Relaxed structures: Fm-3m MgO(100) on Pnnm RuP2(101)

4 cells of MgO(100) on 1 of RuP2(101), with [01-1] along [10-1]; the film is strained by −0.4% and −0.9% in the plane and +0.6% along its normal. The learned potential PET-MAD placed the film on the substrate, for up to three pairs of terminations. DFT then relaxed up to 6 Å on each side of the interface, with the rest of the substrate held and the rest of the film rigid, and the same atoms of each slab alone.

The interface (36 Mg, 36 O, 36 P and 18 Ru atoms), relaxed in r2SCAN+rVV10:
126
Lattice="5.8654 0 0 0 5.8914 0 0 0 53.76" pbc="T T F"
P 4.821 3.719 7.036
P 1.887 5.123 7.031
Ru 2.664 3.01 7.441
Ru 5.599 5.83 7.439
P 3.401 0.756 7.546
P 0.467 2.193 7.548
P 3.39 3.682 9.44
P 0.46 5.158 9.44
Ru 4.109 0.007 9.865
Ru 1.174 2.941 9.866
P 1.914 0.751 10.239
P 4.843 2.196 10.24
P 1.951 3.69 11.937
P 4.884 5.147 11.937
Ru 2.672 0 12.345
Ru 5.605 2.946 12.345
P 0.46 0.744 12.752
P 3.392 2.201 12.752
P 0.528 3.69 14.451
P 3.461 5.147 14.451
Ru 1.249 0 14.859
Ru 4.182 2.946 14.859
P 4.902 0.744 15.267
P 1.97 2.201 15.267
P 4.971 3.69 16.965
P 2.038 5.147 16.965
Ru 5.692 0 17.373
Ru 2.759 2.946 17.373
P 3.479 0.744 17.781
P 0.547 2.201 17.781
P 3.548 3.69 19.48
P 0.615 5.147 19.48
Ru 4.269 0 19.887
Ru 1.336 2.946 19.887
P 2.057 0.744 20.295
P 4.989 2.201 20.295
P 2.125 3.69 21.994
P 5.058 5.147 21.994
Ru 2.846 0 22.401
Ru 5.779 2.946 22.401
P 0.634 0.744 22.809
P 3.566 2.201 22.809
P 0.695 3.696 24.494
P 3.628 5.141 24.494
Ru 4.357 2.957 24.915
Ru 1.425 5.88 24.915
P 5.074 0.741 25.312
P 2.141 2.204 25.313
P 5.057 3.729 27.093
P 2.123 5.108 27.094
Ru 5.798 0.07 27.382
Ru 2.867 2.876 27.384
P 3.619 0.737 27.646
P 0.686 2.207 27.645
O 3.172 0.005 30.15
Mg 1.72 1.468 30.128
Mg 4.654 1.482 30.128
O 3.174 2.965 30.101
Mg 1.704 4.418 30.09
Mg 4.637 4.423 30.09
O 0.241 5.876 30.103
O 0.239 2.945 30.15
O 1.711 1.474 32.235
O 4.643 1.476 32.235
Mg 0.245 2.95 32.244
Mg 3.176 2.955 32.235
O 1.71 4.421 32.236
O 4.642 4.42 32.236
Mg 0.243 5.886 32.235
Mg 3.178 5.891 32.244
O 0.244 0.002 34.346
O 3.177 0.002 34.348
Mg 1.711 1.475 34.346
Mg 4.644 1.475 34.346
O 0.245 2.948 34.348
O 3.177 2.948 34.346
Mg 1.711 4.421 34.347
Mg 4.644 4.42 34.347
Mg 0.245 0.002 36.456
Mg 3.178 0.002 36.456
O 1.712 1.475 36.456
O 4.644 1.475 36.456
Mg 0.245 2.948 36.456
Mg 3.178 2.948 36.456
O 1.712 4.42 36.456
O 4.644 4.42 36.456
O 0.245 0.002 38.561
O 3.178 0.002 38.561
Mg 1.712 1.475 38.561
Mg 4.644 1.475 38.561
O 0.245 2.948 38.561
O 3.178 2.948 38.561
Mg 1.712 4.42 38.561
Mg 4.644 4.42 38.561
Mg 0.245 0.002 40.666
Mg 3.178 0.002 40.666
O 1.712 1.475 40.666
O 4.644 1.475 40.666
Mg 0.245 2.948 40.666
Mg 3.178 2.948 40.666
O 1.712 4.42 40.666
O 4.644 4.42 40.666
O 0.243 0.002 42.757
O 3.176 0.002 42.757
Mg 1.71 1.475 42.774
Mg 4.642 1.475 42.774
O 0.243 2.947 42.757
O 3.176 2.947 42.757
Mg 1.71 4.42 42.774
Mg 4.642 4.42 42.774
Mg 0.243 0.002 44.876
Mg 3.175 0.002 44.876
O 1.709 1.474 44.857
O 4.641 1.474 44.857
Mg 0.243 2.947 44.876
Mg 3.175 2.947 44.876
O 1.709 4.42 44.857
O 4.641 4.42 44.857
O 0.243 0.002 46.986
O 3.176 0.002 46.986
Mg 1.709 1.475 46.972
Mg 4.641 1.475 46.972
O 0.243 2.947 46.986
O 3.176 2.947 46.986
Mg 1.709 4.42 46.972
Mg 4.641 4.42 46.972

The strained slab of Fm-3m MgO(100) alone (36 Mg and 36 O atoms), relaxed in r2SCAN+rVV10:
72
Lattice="5.8654 0 0 0 5.8914 0 0 0 30.24" pbc="T T F"
O 0.249 0.001 6.663
O 3.182 0.001 6.663
Mg 1.715 1.474 6.703
Mg 4.648 1.474 6.703
O 0.249 2.947 6.663
O 3.182 2.947 6.663
Mg 1.715 4.42 6.703
Mg 4.648 4.42 6.703
Mg 0.249 0.001 8.792
Mg 3.182 0.001 8.792
O 1.715 1.474 8.799
O 4.648 1.474 8.799
Mg 0.249 2.947 8.792
Mg 3.182 2.947 8.792
O 1.715 4.42 8.799
O 4.648 4.42 8.799
O 0.249 0.001 10.905
O 3.182 0.001 10.905
Mg 1.715 1.474 10.906
Mg 4.648 1.474 10.906
O 0.249 2.947 10.905
O 3.182 2.947 10.905
Mg 1.715 4.42 10.906
Mg 4.648 4.42 10.906
Mg 0.249 0.001 13.015
Mg 3.182 0.001 13.015
O 1.716 1.474 13.015
O 4.648 1.474 13.015
Mg 0.249 2.947 13.015
Mg 3.182 2.947 13.015
O 1.716 4.42 13.015
O 4.648 4.42 13.015
O 0.249 0.001 15.12
O 3.182 0.001 15.12
Mg 1.716 1.474 15.12
Mg 4.648 1.474 15.12
O 0.249 2.947 15.12
O 3.182 2.947 15.12
Mg 1.716 4.42 15.12
Mg 4.648 4.42 15.12
Mg 0.249 0.001 17.225
Mg 3.182 0.001 17.225
O 1.716 1.474 17.225
O 4.648 1.474 17.225
Mg 0.249 2.947 17.225
Mg 3.182 2.947 17.225
O 1.716 4.42 17.225
O 4.648 4.42 17.225
O 0.248 0.001 19.315
O 3.18 0.001 19.315
Mg 1.714 1.474 19.333
Mg 4.646 1.474 19.333
O 0.248 2.947 19.315
O 3.18 2.947 19.315
Mg 1.714 4.42 19.333
Mg 4.646 4.42 19.333
Mg 0.247 0.001 21.434
Mg 3.179 0.001 21.434
O 1.713 1.474 21.415
O 4.646 1.474 21.415
Mg 0.247 2.947 21.434
Mg 3.179 2.947 21.434
O 1.713 4.42 21.415
O 4.646 4.42 21.415
O 0.247 0.001 23.545
O 3.18 0.001 23.545
Mg 1.713 1.474 23.53
Mg 4.646 1.474 23.53
O 0.247 2.947 23.545
O 3.18 2.947 23.545
Mg 1.713 4.42 23.53
Mg 4.646 4.42 23.53
